Relaxed structures from a DFT study of the etch step (*O)SiF3 + PF5(g) → *OPF4 + SiF4(g) (PF5 breaking the last Si-O back bond; once the site has reacted with 2 HF) on α-cristobalite SiO2(101) with 4.9 single silanols per nm²

They can include metastable forms, forms that only their symmetry keeps from distorting, and reference structures, such as a clean host or a free molecule. Many lattices were held, and may come from another functional. Learned potentials proposed many of the starting structures, and made any amorphous part.

A slab (8 F, 17 H, 63 O, 1 P and 32 Si atoms), relaxed in r2SCAN+rVV10 with the first 40 atoms held:
121
Lattice="12.8567 0 0 -2.0524 12.6918 0 0 0 25" pbc="T T F"
H 7.08 2.814 6
H 3.353 5.987 6
H -0.375 9.16 6
H 8.755 12.333 6
H 1.73 0.184 6.474
H 10.859 3.357 6.474
H 7.132 6.53 6.474
H 3.405 9.703 6.474
O 5.86 1.102 7.332
O 2.133 4.275 7.332
O 11.262 7.448 7.332
O 7.535 10.621 7.332
Si 6.589 2.542 7.355
Si 2.862 5.715 7.355
Si -0.866 8.888 7.355
Si 8.264 12.061 7.355
Si 2.254 0.295 7.843
O 9.267 0.518 7.774
Si 11.383 3.467 7.843
O 5.539 3.691 7.774
Si 7.656 6.64 7.843
O 1.812 6.864 7.774
Si 3.929 9.813 7.843
O 10.941 10.037 7.774
O 0 2.816 7.898
O 9.129 5.989 7.898
O 5.402 9.162 7.898
O 1.675 12.335 7.898
Si 5.232 0.017 8.345
O 2.383 1.84 8.29
Si 1.505 3.19 8.345
O 11.512 5.013 8.29
Si 10.634 6.363 8.345
O 7.785 8.186 8.29
Si 6.907 9.536 8.345
O 4.058 11.358 8.29
O 7.806 2.577 8.414
O 4.078 5.75 8.414
O 0.351 8.923 8.414
O 9.481 12.096 8.414
Si 9.1 1.718 8.845
Si 5.381 4.895 8.845
O 10.408 2.665 8.87
O 6.679 5.853 8.86
Si 1.65 8.063 8.855
O 2.953 9.021 8.862
Si 10.777 11.237 8.854
O -0.777 12.191 8.862
O 1.548 3.827 9.828
O 10.674 7.06 9.8
O 6.971 10.16 9.825
O 5.259 0.611 9.856
O 8.858 1.116 10.343
O 5.23 4.293 10.331
O 1.467 7.472 10.345
O 10.535 10.69 10.354
H 5.554 12.075 10.862
O 9.12 5.526 11.203
Si 9.988 6.886 11.243
O 1.557 11.759 11.197
Si 4.51 0.417 11.287
O 0.074 2.239 11.283
Si 0.901 3.631 11.291
O 5.372 8.669 11.336
Si 6.241 10.019 11.256
O 5.268 11.32 11.399
O 3.619 1.726 11.606
O -0.097 4.867 11.592
O 9.01 8.124 11.574
Si 9.457 1.506 11.806
Si 5.725 4.604 11.842
Si 1.935 7.748 11.877
Si 11.033 10.906 11.881
O 10.866 0.765 12.01
O 9.652 3.094 11.964
O 7.191 3.98 12.126
O 5.829 6.192 12.099
O -0.397 10.192 12.075
O 3.395 7.119 12.15
O 2.031 9.331 12.164
Si 8.739 4.395 12.294
Si 1.128 10.665 12.327
O -1.666 12.472 12.25
Si 12.405 1.154 12.358
O 2.048 3.624 12.431
O 11.141 6.829 12.374
Si 4.938 7.512 12.399
O 7.376 10.044 12.402
H 4.164 12.247 12.363
O 5.561 0.267 12.522
Si -0.38 5.984 12.732
Si 8.708 9.2 12.746
Si 3.427 2.843 12.773
O 4.662 3.889 12.817
O 0.87 7 12.844
O 8.395 0.975 12.907
O 9.963 10.21 12.878
O 12.551 1.857 13.813
O 9.033 4.914 13.804
O 1.237 11.284 13.816
O 5.142 8.023 13.917
H 1.951 11.907 13.987
H 9.963 4.928 14.082
O -0.76 5.252 14.14
O 3.293 2.16 14.236
H 6.04 8.198 14.226
O 8.356 8.478 14.161
Si 7.796 0.983 14.38
H -0.274 4.452 14.372
H 8.873 7.714 14.438
H 12.64 1.275 14.577
F 6.653 2.039 14.589
F 8.294 11.746 14.707
H 4.094 2.177 14.769
F 5.196 12.255 14.754
F 8.922 1.342 15.423
F 10.247 12.279 15.582
P 8.948 11.479 16.078
F 9.822 10.238 16.307
F 7.665 10.7 16.549
F 8.785 12.489 17.226

A slab (8 F, 17 H, 63 O, 1 P and 32 Si atoms), relaxed in r2SCAN+rVV10 with the first 40 atoms held:
121
Lattice="12.8567 0 0 -2.0524 12.6918 0 0 0 25" pbc="T T F"
H 7.08 2.814 6
H 3.353 5.987 6
H -0.375 9.16 6
H 8.755 12.333 6
H 1.73 0.184 6.474
H 10.859 3.357 6.474
H 7.132 6.53 6.474
H 3.405 9.703 6.474
O 5.86 1.102 7.332
O 2.133 4.275 7.332
O 11.262 7.448 7.332
O 7.535 10.621 7.332
Si 6.589 2.542 7.355
Si 2.862 5.715 7.355
Si -0.866 8.888 7.355
Si 8.264 12.061 7.355
Si 2.254 0.295 7.843
O 9.267 0.518 7.774
Si 11.383 3.467 7.843
O 5.539 3.691 7.774
Si 7.656 6.64 7.843
O 1.812 6.864 7.774
Si 3.929 9.813 7.843
O 10.941 10.037 7.774
O 0 2.816 7.898
O 9.129 5.989 7.898
O 5.402 9.162 7.898
O 1.675 12.335 7.898
Si 5.232 0.017 8.345
O 2.383 1.84 8.29
Si 1.505 3.19 8.345
O 11.512 5.013 8.29
Si 10.634 6.363 8.345
O 7.785 8.186 8.29
Si 6.907 9.536 8.345
O 4.058 11.358 8.29
O 7.806 2.577 8.414
O 4.078 5.75 8.414
O 0.351 8.923 8.414
O 9.481 12.096 8.414
Si 9.104 1.722 8.86
O 10.411 2.666 8.878
Si 5.383 4.891 8.851
O 6.681 5.848 8.852
Si 1.649 8.064 8.862
O 2.949 9.026 8.859
Si 10.776 11.237 8.851
O -0.773 12.189 8.864
O 1.497 3.907 9.779
O 10.711 7.087 9.779
O 6.976 10.136 9.821
O 5.223 0.598 9.879
O 5.27 4.245 10.324
O 10.513 10.693 10.345
O 8.897 1.142 10.394
O 1.474 7.522 10.377
H 5.819 12.247 10.701
O 0.05 2.298 11.23
Si 0.823 3.725 11.224
O 9.223 5.499 11.172
Si 9.988 6.915 11.201
Si 6.189 10.108 11.222
O 5.383 11.533 11.2
Si 4.563 0.502 11.359
O 5.063 8.983 11.385
O 1.532 11.913 11.386
O -0.198 4.938 11.547
O 8.965 8.129 11.469
O 5.518 6.451 11.634
O 3.773 1.831 11.789
Si 5.595 4.85 11.799
Si 9.342 1.573 11.919
F 6.598 2.267 11.918
Si 1.831 7.838 11.933
Si 10.93 10.96 11.887
O 9.279 3.143 12.144
O -0.472 10.331 12.14
H 4.407 12.19 12.078
O 10.81 1.044 12.229
O 1.899 9.425 12.214
O -1.816 12.538 12.21
O 2.015 3.787 12.289
O 7.318 9.976 12.347
Si 12.399 1.287 12.398
Si 8.657 4.614 12.416
O 7.075 4.656 12.361
O 11.105 6.942 12.366
O 3.261 7.292 12.38
Si 4.813 7.695 12.359
Si 1.048 10.771 12.431
O 5.785 0.152 12.501
Si -0.462 6.037 12.716
Si 8.658 9.149 12.691
Si 3.361 3.053 12.803
O 4.526 4.178 12.818
O 9.874 10.204 12.845
O 0.769 7.062 12.87
O 8.298 0.775 12.988
Si 6.672 1.562 13.391
O -0.131 1.955 13.841
O 9.127 5.267 13.825
O 5.308 7.968 13.864
F 5.774 11.32 13.915
O 1.261 11.413 13.905
O 8.322 8.324 14.049
F 5.23 1.86 14.069
H 0.806 2.015 14.101
H 10.059 5.175 14.086
O -0.844 5.27 14.104
H 6.244 8.129 14.053
F 7.952 11.975 14.105
O 2.786 2.504 14.23
F 7.409 2.769 14.163
H 8.694 7.436 14.162
H -0.438 4.414 14.288
P 6.574 12.51 14.577
H 1.278 10.828 14.666
F 7.006 0.493 14.833
H 3.398 1.986 14.761
F 9.227 1.151 15.142
F 6.523 11.845 15.982

A slab (8 F, 17 H, 63 O, 1 P and 32 Si atoms), relaxed in r2SCAN+rVV10 with the first 40 atoms held:
121
Lattice="12.8567 0 0 -2.0524 12.6918 0 0 0 25" pbc="T T F"
H 7.08 2.814 6
H 3.353 5.987 6
H -0.375 9.16 6
H 8.755 12.333 6
H 1.73 0.184 6.474
H 10.859 3.357 6.474
H 7.132 6.53 6.474
H 3.405 9.703 6.474
O 5.86 1.102 7.332
O 2.133 4.275 7.332
O 11.262 7.448 7.332
O 7.535 10.621 7.332
Si 6.589 2.542 7.355
Si 2.862 5.715 7.355
Si -0.866 8.888 7.355
Si 8.264 12.061 7.355
Si 2.254 0.295 7.843
O 9.267 0.518 7.774
Si 11.383 3.467 7.843
O 5.539 3.691 7.774
Si 7.656 6.64 7.843
O 1.812 6.864 7.774
Si 3.929 9.813 7.843
O 10.941 10.037 7.774
O 0 2.816 7.898
O 9.129 5.989 7.898
O 5.402 9.162 7.898
O 1.675 12.335 7.898
Si 5.232 0.017 8.345
O 2.383 1.84 8.29
Si 1.505 3.19 8.345
O 11.512 5.013 8.29
Si 10.634 6.363 8.345
O 7.785 8.186 8.29
Si 6.907 9.536 8.345
O 4.058 11.358 8.29
O 7.806 2.577 8.414
O 4.078 5.75 8.414
O 0.351 8.923 8.414
O 9.481 12.096 8.414
Si 9.107 1.711 8.871
O 10.406 2.67 8.876
Si 5.374 4.894 8.859
O 6.681 5.846 8.863
Si 1.645 8.06 8.853
O 2.948 9.023 8.864
Si 10.775 11.238 8.85
O -0.776 12.19 8.861
O 1.576 4.022 9.715
O 10.718 7.074 9.787
O 6.987 10.149 9.826
O 5.175 0.542 9.898
O 1.424 7.469 10.34
O 10.504 10.696 10.342
O 8.964 1.111 10.409
O 5.192 4.324 10.362
H 5.757 12.1 10.964
O 0.697 2.106 11.099
O 9.288 5.404 11.133
Si 1.085 3.677 11.195
Si 10.067 6.814 11.232
O 5.257 8.679 11.247
Si 6.242 9.95 11.24
O 1.375 11.692 11.202
Si 4.408 0.282 11.309
O 5.361 11.328 11.401
O -0.113 4.67 11.627
O 9.06 8.013 11.596
O 11.276 1.104 11.691
Si 9.731 1.484 11.817
O 3.719 1.631 11.844
Si 5.731 4.644 11.864
Si 1.886 7.683 11.879
Si 10.984 10.853 11.879
O 7.229 4.135 12.068
O 5.778 6.233 12.139
O 3.357 7.087 12.116
O -0.491 10.044 12.068
H 4.153 11.869 12.113
Si -0.064 1.21 12.214
O 9.575 3.027 12.167
O 2.321 3.896 12.194
O 1.967 9.268 12.216
Si 8.775 4.417 12.314
Si 1.007 10.564 12.342
O -1.548 12.395 12.258
F 6.936 1.606 12.424
O 11.22 6.745 12.354
Si 4.872 7.549 12.366
O 7.328 9.809 12.398
O 3.433 12.483 12.487
Si -0.364 5.832 12.745
Si 3.457 2.931 12.802
O 0.89 6.847 12.839
Si 8.715 9.073 12.775
O 9.862 10.213 12.841
O 4.807 3.81 12.908
O 9.232 0.466 13.043
O 0.085 2.008 13.62
Si 6.444 0.909 13.784
O 9.037 5.112 13.761
O 1.089 11.216 13.822
O 5.034 8.147 13.856
H 0.988 2.065 13.992
H 9.922 5.001 14.141
O -0.747 5.099 14.146
O 2.776 2.494 14.218
H -0.474 4.174 14.232
H 8.721 7.377 14.237
O 8.474 8.31 14.18
H 5.915 8.351 14.192
H 1.925 11.165 14.293
F 4.927 12.213 14.327
F 5.002 1.219 14.397
P 9.894 0.259 14.476
F 7.446 11.42 14.475
F 9.34 12.563 14.543
F 10.301 1.809 14.555
F 7.273 1.894 14.737
H 3.291 1.91 14.782
F 9.193 0.416 15.841

A slab (8 F, 17 H, 63 O, 1 P and 32 Si atoms), relaxed in r2SCAN+rVV10 with the first 40 atoms held:
121
Lattice="12.8567 0 0 -2.0524 12.6918 0 0 0 25" pbc="T T F"
H 7.08 2.814 6
H 3.353 5.987 6
H -0.375 9.16 6
H 8.755 12.333 6
H 1.73 0.184 6.474
H 10.859 3.357 6.474
H 7.132 6.53 6.474
H 3.405 9.703 6.474
O 5.86 1.102 7.332
O 2.133 4.275 7.332
O 11.262 7.448 7.332
O 7.535 10.621 7.332
Si 6.589 2.542 7.355
Si 2.862 5.715 7.355
Si -0.866 8.888 7.355
Si 8.264 12.061 7.355
Si 2.254 0.295 7.843
O 9.267 0.518 7.774
Si 11.383 3.467 7.843
O 5.539 3.691 7.774
Si 7.656 6.64 7.843
O 1.812 6.864 7.774
Si 3.929 9.813 7.843
O 10.941 10.037 7.774
O 0 2.816 7.898
O 9.129 5.989 7.898
O 5.402 9.162 7.898
O 1.675 12.335 7.898
Si 5.232 0.017 8.345
O 2.383 1.84 8.29
Si 1.505 3.19 8.345
O 11.512 5.013 8.29
Si 10.634 6.363 8.345
O 7.785 8.186 8.29
Si 6.907 9.536 8.345
O 4.058 11.358 8.29
O 7.806 2.577 8.414
O 4.078 5.75 8.414
O 0.351 8.923 8.414
O 9.481 12.096 8.414
Si 9.107 1.711 8.871
O 10.406 2.67 8.876
Si 5.374 4.894 8.859
O 6.68 5.846 8.863
Si 1.644 8.059 8.853
O 2.947 9.023 8.864
Si 10.775 11.238 8.85
O -0.776 12.19 8.861
O 1.575 4.022 9.715
O 10.717 7.072 9.788
O 6.986 10.15 9.826
O 5.174 0.542 9.899
O 1.423 7.464 10.337
O 10.508 10.695 10.343
O 8.962 1.111 10.41
O 5.192 4.324 10.362
H 5.749 12.093 10.967
O 0.69 2.108 11.1
O 9.285 5.404 11.136
Si 1.081 3.679 11.195
Si 10.065 6.814 11.233
O 5.262 8.669 11.24
Si 6.239 9.945 11.238
O 1.372 11.691 11.199
Si 4.404 0.282 11.307
O 5.353 11.319 11.401
O -0.115 4.674 11.626
O 9.059 8.015 11.596
O 11.272 1.098 11.695
Si 9.729 1.482 11.818
O 3.713 1.63 11.843
Si 5.73 4.641 11.865
Si 1.886 7.682 11.875
Si 10.984 10.853 11.88
O 7.228 4.131 12.068
O 5.776 6.228 12.145
O 3.356 7.084 12.113
O -0.493 10.043 12.077
H 4.143 11.865 12.118
Si -0.067 1.209 12.215
O 9.575 3.025 12.167
O 2.318 3.897 12.193
O 1.968 9.268 12.204
Si 8.773 4.415 12.316
Si 1.008 10.562 12.341
O -1.547 12.395 12.258
F 6.929 1.606 12.428
O 11.217 6.746 12.356
Si 4.871 7.546 12.364
O 7.324 9.809 12.398
O 3.426 12.482 12.488
Si -0.365 5.835 12.746
Si 3.453 2.931 12.801
O 0.889 6.85 12.838
Si 8.713 9.075 12.774
O 9.858 10.216 12.84
O 4.805 3.805 12.908
O 9.226 0.467 13.045
O 0.082 2.007 13.622
Si 6.438 0.911 13.789
O 9.034 5.107 13.764
O 1.095 11.207 13.824
O 5.029 8.151 13.851
H 0.984 2.064 13.995
H 9.92 4.997 14.144
O -0.745 5.1 14.146
O 2.772 2.495 14.217
H -0.475 4.175 14.231
H 8.723 7.382 14.241
O 8.473 8.313 14.181
H 5.908 8.359 14.188
H 1.951 11.217 14.26
F 4.922 12.214 14.329
F 4.995 1.212 14.401
P 9.89 0.257 14.477
F 7.44 11.419 14.474
F 9.335 12.56 14.541
F 10.298 1.807 14.557
F 7.264 1.896 14.743
H 3.29 1.914 14.783
F 9.188 0.414 15.841

A slab (8 F, 17 H, 63 O, 1 P and 32 Si atoms), relaxed in r2SCAN+rVV10 with the first 40 atoms held:
121
Lattice="12.8567 0 0 -2.0524 12.6918 0 0 0 25" pbc="T T F"
H 7.08 2.814 6
H 3.353 5.987 6
H -0.375 9.16 6
H 8.755 12.333 6
H 1.73 0.184 6.474
H 10.859 3.357 6.474
H 7.132 6.53 6.474
H 3.405 9.703 6.474
O 5.86 1.102 7.332
O 2.133 4.275 7.332
O 11.262 7.448 7.332
O 7.535 10.621 7.332
Si 6.589 2.542 7.355
Si 2.862 5.715 7.355
Si -0.866 8.888 7.355
Si 8.264 12.061 7.355
Si 2.254 0.295 7.843
O 9.267 0.518 7.774
Si 11.383 3.467 7.843
O 5.539 3.691 7.774
Si 7.656 6.64 7.843
O 1.812 6.864 7.774
Si 3.929 9.813 7.843
O 10.941 10.037 7.774
O 0 2.816 7.898
O 9.129 5.989 7.898
O 5.402 9.162 7.898
O 1.675 12.335 7.898
Si 5.232 0.017 8.345
O 2.383 1.84 8.29
Si 1.505 3.19 8.345
O 11.512 5.013 8.29
Si 10.634 6.363 8.345
O 7.785 8.186 8.29
Si 6.907 9.536 8.345
O 4.058 11.358 8.29
O 7.806 2.577 8.414
O 4.078 5.75 8.414
O 0.351 8.923 8.414
O 9.481 12.096 8.414
Si 9.105 1.72 8.845
O 10.409 2.671 8.871
Si 5.378 4.891 8.855
O 6.679 5.848 8.862
Si 1.651 8.065 8.858
O 2.954 9.021 8.863
Si 10.778 11.238 8.85
O -0.775 12.192 8.863
O 1.541 3.879 9.802
O 10.646 7.036 9.812
O 6.938 10.152 9.83
O 5.288 0.604 9.851
O 5.201 4.291 10.342
O 10.544 10.678 10.344
O 8.909 1.124 10.353
O 1.455 7.513 10.363
H 5.323 11.93 10.832
O 0.117 2.222 11.202
Si 0.875 3.653 11.248
O 9.06 5.518 11.229
O 1.644 11.693 11.195
Si 4.506 0.41 11.259
Si 9.942 6.875 11.251
O 5.449 8.543 11.344
Si 6.206 9.967 11.262
O 5.128 11.18 11.41
O 3.489 1.658 11.467
O -0.163 4.846 11.574
O 8.991 8.138 11.572
Si 9.507 1.503 11.812
Si 5.659 4.508 11.885
Si 1.91 7.73 11.907
Si 11.036 10.909 11.869
O 9.599 3.086 12.026
O 10.934 0.83 12.079
O 7.144 3.919 12.144
O -0.386 10.213 12.084
O 5.742 6.077 12.237
O 3.37 7.102 12.16
O -1.611 12.479 12.198
Si 12.492 1.175 12.343
Si 8.675 4.387 12.327
O 2.016 9.3 12.289
Si 1.143 10.656 12.345
O 2.03 3.668 12.38
O 11.1 6.816 12.38
Si 4.92 7.456 12.437
O 7.355 10.07 12.397
O 5.505 0.49 12.528
H 4.157 12.519 12.595
Si 3.322 2.731 12.676
Si -0.43 5.956 12.729
Si 8.689 9.222 12.745
O 4.612 3.693 12.811
O 0.834 6.956 12.84
O 8.454 0.777 12.867
O 9.946 10.238 12.857
O -0.141 1.839 13.809
O 8.949 4.948 13.823
O 1.232 11.398 13.796
O 5.097 8.035 13.934
H 3.2 0.976 14.048
O 2.972 1.919 14.053
H 9.866 4.914 14.135
O -0.804 5.215 14.131
O 8.339 8.476 14.145
H 0.764 1.796 14.153
H 5.995 8.212 14.245
H -0.375 4.374 14.329
H 2.074 11.4 14.263
F 5.375 12.066 14.307
P 8.544 0.513 14.405
H 8.823 7.677 14.382
F 9.661 1.647 14.619
F 7.475 12.162 14.981
F 7.622 1.292 15.377
F 4.769 0.439 15.709
F 5.303 2.963 15.685
Si 4.784 1.771 16.542
F 3.345 2.061 17.073
F 5.736 1.562 17.763

A slab (8 F, 17 H, 63 O, 1 P and 32 Si atoms), relaxed in r2SCAN+rVV10 with the first 40 atoms held:
121
Lattice="12.8567 0 0 -2.0524 12.6918 0 0 0 25" pbc="T T F"
H 7.08 2.814 6
H 3.353 5.987 6
H -0.375 9.16 6
H 8.755 12.333 6
H 1.73 0.184 6.474
H 10.859 3.357 6.474
H 7.132 6.53 6.474
H 3.405 9.703 6.474
O 5.86 1.102 7.332
O 2.133 4.275 7.332
O 11.262 7.448 7.332
O 7.535 10.621 7.332
Si 6.589 2.542 7.355
Si 2.862 5.715 7.355
Si -0.866 8.888 7.355
Si 8.264 12.061 7.355
Si 2.254 0.295 7.843
O 9.267 0.518 7.774
Si 11.383 3.467 7.843
O 5.539 3.691 7.774
Si 7.656 6.64 7.843
O 1.812 6.864 7.774
Si 3.929 9.813 7.843
O 10.941 10.037 7.774
O 0 2.816 7.898
O 9.129 5.989 7.898
O 5.402 9.162 7.898
O 1.675 12.335 7.898
Si 5.232 0.017 8.345
O 2.383 1.84 8.29
Si 1.505 3.19 8.345
O 11.512 5.013 8.29
Si 10.634 6.363 8.345
O 7.785 8.186 8.29
Si 6.907 9.536 8.345
O 4.058 11.358 8.29
O 7.806 2.577 8.414
O 4.078 5.75 8.414
O 0.351 8.923 8.414
O 9.481 12.096 8.414
Si 9.105 1.721 8.845
Si 10.778 11.238 8.85
O 10.409 2.671 8.871
Si 5.378 4.892 8.855
O 6.679 5.848 8.863
Si 1.651 8.065 8.858
O 2.955 9.021 8.863
O -0.775 12.192 8.863
O 1.541 3.881 9.801
O 10.645 7.035 9.812
O 6.937 10.152 9.83
O 5.286 0.604 9.851
O 5.201 4.291 10.342
O 10.545 10.677 10.343
O 8.909 1.124 10.353
O 1.455 7.512 10.363
H 5.326 11.934 10.843
O 0.116 2.223 11.199
Si 0.873 3.654 11.246
O 9.058 5.52 11.234
O 1.643 11.693 11.198
Si 4.504 0.41 11.259
Si 9.941 6.876 11.252
O 5.449 8.542 11.343
Si 6.204 9.966 11.261
O 5.125 11.178 11.411
O 3.486 1.658 11.467
O -0.165 4.846 11.571
O 8.992 8.14 11.573
Si 9.507 1.504 11.811
Si 5.659 4.507 11.885
Si 1.911 7.729 11.908
Si 11.036 10.91 11.868
O 9.6 3.086 12.025
O 10.934 0.83 12.079
O 7.144 3.917 12.145
O -0.386 10.213 12.087
O 5.742 6.076 12.239
O 3.37 7.101 12.162
O -1.61 12.481 12.194
Si 12.492 1.176 12.341
Si 8.674 4.387 12.328
O 2.015 9.298 12.289
Si 1.143 10.655 12.347
O 2.028 3.67 12.379
O 11.1 6.817 12.381
Si 4.92 7.455 12.438
O 7.354 10.072 12.396
O 5.502 0.494 12.529
H 4.152 12.523 12.601
Si 3.319 2.732 12.675
Si -0.431 5.955 12.728
Si 8.689 9.226 12.745
O 4.61 3.693 12.809
O 0.835 6.954 12.84
O 8.453 0.779 12.866
O 9.945 10.242 12.856
O -0.138 1.84 13.806
O 8.947 4.942 13.827
O 1.234 11.394 13.799
O 5.1 8.035 13.934
H 3.204 0.982 14.057
H 0.77 1.802 14.144
O 2.964 1.922 14.052
H 9.865 4.911 14.138
O -0.804 5.211 14.13
O 8.34 8.481 14.146
H 5.998 8.208 14.244
H -0.38 4.367 14.321
H 2.075 11.384 14.268
F 5.369 12.073 14.309
P 8.546 0.512 14.403
H 8.835 7.694 14.392
F 9.672 1.638 14.616
F 7.474 12.153 14.969
F 7.632 1.297 15.378
F 4.774 0.47 15.722
F 5.311 2.992 15.654
Si 4.803 1.813 16.536
F 3.372 2.114 17.08
F 5.769 1.621 17.748

A slab (8 F, 17 H, 63 O, 1 P and 32 Si atoms), relaxed in r2SCAN+rVV10 with the first 40 atoms held:
121
Lattice="12.8567 0 0 -2.0524 12.6918 0 0 0 25" pbc="T T F"
H 7.08 2.814 6
H 3.353 5.987 6
H -0.375 9.16 6
H 8.755 12.333 6
H 1.73 0.184 6.474
H 10.859 3.357 6.474
H 7.132 6.53 6.474
H 3.405 9.703 6.474
O 5.86 1.102 7.332
O 2.133 4.275 7.332
O 11.262 7.448 7.332
O 7.535 10.621 7.332
Si 6.589 2.542 7.355
Si 2.862 5.715 7.355
Si -0.866 8.888 7.355
Si 8.264 12.061 7.355
Si 2.254 0.295 7.843
O 9.267 0.518 7.774
Si 11.383 3.467 7.843
O 5.539 3.691 7.774
Si 7.656 6.64 7.843
O 1.812 6.864 7.774
Si 3.929 9.813 7.843
O 10.941 10.037 7.774
O 0 2.816 7.898
O 9.129 5.989 7.898
O 5.402 9.162 7.898
O 1.675 12.335 7.898
Si 5.232 0.017 8.345
O 2.383 1.84 8.29
Si 1.505 3.19 8.345
O 11.512 5.013 8.29
Si 10.634 6.363 8.345
O 7.785 8.186 8.29
Si 6.907 9.536 8.345
O 4.058 11.358 8.29
O 7.806 2.577 8.414
O 4.078 5.75 8.414
O 0.351 8.923 8.414
O 9.481 12.096 8.414
Si 10.776 11.237 8.845
Si 9.107 1.719 8.852
O 10.409 2.673 8.868
Si 5.379 4.892 8.853
O 6.679 5.849 8.862
Si 1.651 8.066 8.856
O 2.954 9.021 8.864
O -0.776 12.19 8.866
O 1.532 3.868 9.808
O 10.664 7.054 9.802
O 6.939 10.15 9.834
O 5.266 0.607 9.851
O 5.203 4.293 10.341
O 10.516 10.656 10.325
O 8.943 1.129 10.365
O 1.457 7.505 10.358
H 5.448 12.024 10.975
O 0.133 2.212 11.247
O 9.087 5.502 11.18
Si 9.948 6.869 11.228
O 1.625 11.722 11.233
Si 4.513 0.424 11.276
Si 0.879 3.65 11.261
O 5.404 8.587 11.345
Si 6.213 9.98 11.27
O 5.178 11.225 11.449
O 3.542 1.7 11.508
O -0.161 4.843 11.587
O 8.963 8.103 11.554
Si 9.496 1.515 11.849
Si 11.019 10.867 11.845
Si 5.678 4.539 11.873
Si 1.909 7.74 11.9
O 9.633 3.106 12.046
O -0.402 10.159 12.027
O 7.162 3.948 12.129
O 10.927 0.85 12.157
O 5.76 6.116 12.195
O 3.365 7.107 12.167
O -1.636 12.435 12.182
Si 8.696 4.403 12.304
O 2.005 9.311 12.269
Si 1.108 10.654 12.337
Si 12.5 1.147 12.368
O 2.041 3.692 12.387
O 11.095 6.819 12.368
Si 4.913 7.475 12.43
O 7.359 10.036 12.411
O 5.551 0.434 12.519
H 4.063 12.335 12.559
Si 3.348 2.783 12.702
Si -0.431 5.971 12.724
Si 8.688 9.175 12.741
O 4.637 3.749 12.827
O 0.831 6.97 12.838
O 9.949 10.182 12.841
O 8.428 0.898 12.892
O 8.966 5.011 13.789
O 1.207 11.409 13.776
O -0.057 1.749 13.852
O 5.102 8.025 13.936
H 0.887 1.823 14.08
O 2.967 2.016 14.091
H 9.887 4.995 14.093
O -0.821 5.259 14.139
O 8.373 8.419 14.145
H 5.998 8.21 14.243
H 3.437 1.191 14.269
H 8.748 7.542 14.287
Si 7.945 0.833 14.409
H -0.315 4.49 14.422
H 0.637 11.077 14.477
F 5.155 12.165 14.663
F 6.989 2.017 14.774
F 9.589 12.002 15.12
F -1.298 11.012 15.26
F 9.177 0.904 15.381
F 1.133 0.315 16.098
P 10.723 12.049 16.154
F 11.983 0.413 17.008
F 10.674 11.025 17.298

A slab (8 F, 17 H, 63 O, 1 P and 32 Si atoms), relaxed in r2SCAN+rVV10 with the first 40 atoms held:
121
Lattice="12.8567 0 0 -2.0524 12.6918 0 0 0 25" pbc="T T F"
H 7.08 2.814 6
H 3.353 5.987 6
H -0.375 9.16 6
H 8.755 12.333 6
H 1.73 0.184 6.474
H 10.859 3.357 6.474
H 7.132 6.53 6.474
H 3.405 9.703 6.474
O 5.86 1.102 7.332
O 2.133 4.275 7.332
O 11.262 7.448 7.332
O 7.535 10.621 7.332
Si 6.589 2.542 7.355
Si 2.862 5.715 7.355
Si -0.866 8.888 7.355
Si 8.264 12.061 7.355
Si 2.254 0.295 7.843
O 9.267 0.518 7.774
Si 11.383 3.467 7.843
O 5.539 3.691 7.774
Si 7.656 6.64 7.843
O 1.812 6.864 7.774
Si 3.929 9.813 7.843
O 10.941 10.037 7.774
O 0 2.816 7.898
O 9.129 5.989 7.898
O 5.402 9.162 7.898
O 1.675 12.335 7.898
Si 5.232 0.017 8.345
O 2.383 1.84 8.29
Si 1.505 3.19 8.345
O 11.512 5.013 8.29
Si 10.634 6.363 8.345
O 7.785 8.186 8.29
Si 6.907 9.536 8.345
O 4.058 11.358 8.29
O 7.806 2.577 8.414
O 4.078 5.75 8.414
O 0.351 8.923 8.414
O 9.481 12.096 8.414
Si 9.098 1.718 8.844
O 10.409 2.663 8.872
Si 5.381 4.893 8.851
O 6.679 5.853 8.861
Si 1.651 8.064 8.853
O 2.953 9.022 8.864
Si 10.779 11.24 8.853
O -0.774 12.192 8.864
O 1.552 3.849 9.818
O 10.666 7.053 9.804
O 6.962 10.159 9.827
O 5.267 0.595 9.857
O 8.839 1.118 10.337
O 5.227 4.295 10.339
O 1.463 7.481 10.347
O 10.555 10.696 10.356
H 5.434 11.986 10.849
O 9.183 5.436 11.195
Si 9.988 6.837 11.247
Si 4.541 0.438 11.303
O 0.21 2.198 11.31
Si 0.945 3.638 11.294
O 5.423 8.593 11.323
Si 6.238 9.98 11.259
O 1.625 11.748 11.277
O 5.216 11.24 11.426
O 3.586 1.72 11.552
O -0.112 4.825 11.603
O 8.978 8.049 11.591
O 10.968 0.739 11.826
Si 9.518 1.427 11.779
Si 5.735 4.55 11.859
Si 1.95 7.706 11.878
Si 11.052 10.873 11.886
O 9.652 3.005 12.054
O 7.211 3.936 12.108
O 3.41 7.072 12.123
O -0.357 10.187 12.068
O 5.838 6.133 12.164
O 2.065 9.283 12.221
Si 12.457 1.118 12.339
Si 8.756 4.335 12.307
O -1.621 12.425 12.318
O 2.107 3.711 12.412
O 11.154 6.816 12.37
Si 4.951 7.464 12.399
O 7.385 10.026 12.4
Si 1.172 10.623 12.351
O 5.604 0.455 12.524
H 4.197 12.422 12.513
Si 3.417 2.811 12.75
Si -0.381 5.956 12.734
O 4.698 3.797 12.832
O 0.884 6.957 12.842
Si 8.705 9.154 12.751
O 9.978 10.145 12.849
O 8.594 0.735 12.916
O 12.449 1.805 13.811
O 9.029 4.93 13.795
O 5.113 8.022 13.909
O 1.327 11.236 13.856
H 9.953 4.928 14.093
O -0.761 5.238 14.149
O 3.147 2.089 14.17
H 6.009 8.19 14.228
O 8.353 8.42 14.16
H 8.756 7.563 14.337
Si 8.623 0.054 14.355
H 3.676 1.311 14.37
H -0.295 4.424 14.372
H 1.969 10.809 14.431
F 5.452 11.648 14.448
H 12.603 1.225 14.567
F 7.96 12.08 14.66
F -1.122 10.397 15.183
F 8.348 1.111 15.477
F 10.813 12.319 15.733
F 2.152 0.026 16.019
P -0.778 11.469 16.228
F 0.499 10.645 16.664
F -1.413 11.303 17.615
